Relaxed structures: Ba2BeN2

In Ba2BeN2, a fraction x of the Ba atoms was replaced by Ca. Every composition used one cell of 10 atoms with 4 of these sites, and the atoms and the lattice relaxed.

Ba2BeN2 (I4/mmm), relaxed in HSE06 (our DFT code):
{"group": "I4/mmm", "cell": {"a": 4.091, "c": 12.123}, "sites": [["Ba", "4e", 0, 0, 0.3491], ["Be", "2a", 0, 0, 0], ["N", "4e", 0, 0, 0.1271]]}

Ba2BeN2 (I4/mmm), relaxed in AM05 (VASP):
{"group": "I4/mmm", "cell": {"a": 4.067, "c": 12.082}, "sites": [["Ba", "4e", 0, 0, 0.3495], ["Be", "2a", 0, 0, 0], ["N", "4e", 0, 0, 0.1283]]}

Ba2BeN2 (I4/mmm), relaxed in LAK (VASP):
{"group": "I4/mmm", "cell": {"a": 4.158, "c": 12.167}, "sites": [["Ba", "4e", 0, 0, 0.3494], ["Be", "2a", 0, 0, 0], ["N", "4e", 0, 0, 0.1267]]}

Ba3CaBe2N4 (Amm2), unstable to distortion according to a learned potential, relaxed in PBEsol (our DFT code):
{"group": "Amm2", "cell": {"a": 5.539, "b": 5.63, "c": 11.897}, "sites": [["Ba", "2a", 0, 0, 0.345], ["Ba", "2a", 0, 0, 0.6429], ["Ba", "2b", 0.5, 0, 0.1543], ["Be", "2a", 0, 0, 0.9887], ["Be", "2b", 0.5, 0, 0.5161], ["Ca", "2b", 0.5, 0, 0.8437], ["N", "2a", 0, 0, 0.1172], ["N", "2a", 0, 0, 0.859], ["N", "2b", 0.5, 0, 0.3861], ["N", "2b", 0.5, 0, 0.6471]]}

Ba3CaBe2N4 (Amm2), unstable to distortion according to a learned potential, relaxed in r2SCAN (our DFT code):
{"group": "Amm2", "cell": {"a": 5.617, "b": 5.698, "c": 11.962}, "sites": [["Ba", "2a", 0, 0, 0.3454], ["Ba", "2a", 0, 0, 0.6439], ["Ba", "2b", 0.5, 0, 0.1526], ["Be", "2a", 0, 0, 0.9896], ["Be", "2b", 0.5, 0, 0.5156], ["Ca", "2b", 0.5, 0, 0.8423], ["N", "2a", 0, 0, 0.1171], ["N", "2a", 0, 0, 0.8611], ["N", "2b", 0.5, 0, 0.3868], ["N", "2b", 0.5, 0, 0.6457]]}

Ba3CaBe2N4 (Amm2), unstable to distortion according to a learned potential, relaxed in LAK (VASP):
{"group": "Amm2", "cell": {"a": 5.685, "b": 5.762, "c": 12.007}, "sites": [["Ba", "2a", 0, 0, 0.3464], ["Ba", "2a", 0, 0, 0.6454], ["Ba", "2b", 0.5, 0, 0.1515], ["Be", "2a", 0, 0, 0.9908], ["Be", "2b", 0.5, 0, 0.5145], ["Ca", "2b", 0.5, 0, 0.8408], ["N", "2a", 0, 0, 0.1177], ["N", "2a", 0, 0, 0.8629], ["N", "2b", 0.5, 0, 0.3862], ["N", "2b", 0.5, 0, 0.6438]]}

BaCaBeN2 (Cmcm), unstable to distortion according to a learned potential, relaxed in PBEsol (our DFT code):
{"group": "Cmcm", "cell": {"a": 5.511, "b": 11.869, "c": 5.241}, "sites": [["Ba", "4c", 0, 0.4055, 0.25], ["Be", "4c", 0, 0.2295, 0.75], ["Ca", "4c", 0, 0.0961, 0.25], ["N", "4c", 0, 0.0991, 0.75], ["N", "4c", 0, 0.3585, 0.75]]}

BaCaBeN2 (Cmcm), unstable to distortion according to a learned potential, relaxed in r2SCAN (our DFT code):
{"group": "Cmcm", "cell": {"a": 5.572, "b": 11.925, "c": 5.308}, "sites": [["Ba", "4c", 0, 0.404, 0.25], ["Be", "4c", 0, 0.2295, 0.75], ["Ca", "4c", 0, 0.0952, 0.25], ["N", "4c", 0, 0.1, 0.75], ["N", "4c", 0, 0.3574, 0.75]]}

BaCaBeN2 (Cmcm), unstable to distortion according to a learned potential, relaxed in AM05 (VASP):
{"group": "Cmcm", "cell": {"a": 5.53, "b": 11.88, "c": 5.262}, "sites": [["Ba", "4c", 0, 0.4046, 0.25], ["Be", "4c", 0, 0.2297, 0.75], ["Ca", "4c", 0, 0.0956, 0.25], ["N", "4c", 0, 0.0991, 0.75], ["N", "4c", 0, 0.3586, 0.75]]}

BaCaBeN2 (Cmcm), unstable to distortion according to a learned potential, relaxed in LAK (VASP):
{"group": "Cmcm", "cell": {"a": 5.629, "b": 12.002, "c": 5.349}, "sites": [["Ba", "4c", 0, 0.4032, 0.25], ["Be", "4c", 0, 0.2298, 0.75], ["Ca", "4c", 0, 0.094, 0.25], ["N", "4c", 0, 0.1013, 0.75], ["N", "4c", 0, 0.3567, 0.75]]}

BaCa3Be2N4 (Amm2), relaxed in PBEsol (our DFT code):
{"group": "Amm2", "cell": {"a": 5.116, "b": 5.224, "c": 11.774}, "sites": [["Ba", "2b", 0.5, 0, 0.1597], ["Be", "2a", 0, 0, 0.9867], ["Be", "2b", 0.5, 0, 0.5121], ["Ca", "2a", 0, 0, 0.3461], ["Ca", "2a", 0, 0, 0.6537], ["Ca", "2b", 0.5, 0, 0.8479], ["N", "2a", 0, 0, 0.1167], ["N", "2a", 0, 0, 0.8539], ["N", "2b", 0.5, 0, 0.3815], ["N", "2b", 0.5, 0, 0.6418]]}

BaCa3Be2N4 (Amm2), relaxed in r2SCAN (our DFT code):
{"group": "Amm2", "cell": {"a": 5.189, "b": 5.287, "c": 11.77}, "sites": [["Ba", "2b", 0.5, 0, 0.1574], ["Be", "2a", 0, 0, 0.9878], ["Be", "2b", 0.5, 0, 0.5121], ["Ca", "2a", 0, 0, 0.3447], ["Ca", "2a", 0, 0, 0.6543], ["Ca", "2b", 0.5, 0, 0.8467], ["N", "2a", 0, 0, 0.1176], ["N", "2a", 0, 0, 0.8556], ["N", "2b", 0.5, 0, 0.3821], ["N", "2b", 0.5, 0, 0.6417]]}

BaCa3Be2N4 (Amm2), relaxed in LAK (VASP):
{"group": "Amm2", "cell": {"a": 5.238, "b": 5.327, "c": 11.791}, "sites": [["Ba", "2b", 0.5, 0, 0.1563], ["Be", "2a", 0, 0, 0.9889], ["Be", "2b", 0.5, 0, 0.5117], ["Ca", "2a", 0, 0, 0.3437], ["Ca", "2a", 0, 0, 0.6545], ["Ca", "2b", 0.5, 0, 0.8463], ["N", "2a", 0, 0, 0.1184], ["N", "2a", 0, 0, 0.8572], ["N", "2b", 0.5, 0, 0.3822], ["N", "2b", 0.5, 0, 0.6408]]}

Ca2BeN2 (I4/mmm), relaxed in HSE06 (our DFT code):
{"group": "I4/mmm", "cell": {"a": 3.542, "c": 11.513}, "sites": [["Be", "2a", 0, 0, 0], ["Ca", "4e", 0, 0, 0.344], ["N", "4e", 0, 0, 0.133]]}

Ca2BeN2 (I4/mmm), relaxed in AM05 (VASP):
{"group": "I4/mmm", "cell": {"a": 3.528, "c": 11.47}, "sites": [["Be", "2a", 0, 0, 0], ["Ca", "4e", 0, 0, 0.3444], ["N", "4e", 0, 0, 0.1344]]}

Ca2BeN2 (I4/mmm), relaxed in LAK (VASP):
{"group": "I4/mmm", "cell": {"a": 3.57, "c": 11.557}, "sites": [["Be", "2a", 0, 0, 0], ["Ca", "4e", 0, 0, 0.3438], ["N", "4e", 0, 0, 0.1325]]}
